Relaxed surfaces of Co3Se4 (C2/m)

Miller indices refer to the conventional cell with roughly a = 11.8 Å, b = 3.5 Å, c = 6.1 Å, beta = 120.5°. A slab's termination, or an adsorbate's site, needn't be the most stable one. Unless it was free, the lattice is the bulk crystal's, which may come from another functional.

A (20-1) slab (9 Co and 12 Se atoms, net moment 0.9 μB), relaxed in PBEsol:
21
Lattice="3.5161 0 0 1.7581 5.9789 0 0 0 27.1722" pbc="T T F"
Se 3.516 5.044 7.007
Se 3.516 1.99 7.274
Co 1.758 3.514 7.599
Co 1.758 5.871 8.546
Co 3.516 2.355 9.636
Se 1.758 3.854 9.793
Se 1.758 0.614 9.934
Se 3.516 2.044 12.059
Co 1.758 0.369 12.286
Se 1.758 4.861 12.55
Co 1.758 2.706 13.586
Se 1.758 0.551 14.622
Co 1.758 5.044 14.886
Se 3.516 3.369 15.114
Se 1.758 4.798 17.239
Se 1.758 1.558 17.38
Co 3.516 3.057 17.536
Co 3.516 5.52 18.626
Co 1.758 1.899 19.573
Se 3.516 3.423 19.899
Se 3.516 0.369 20.165
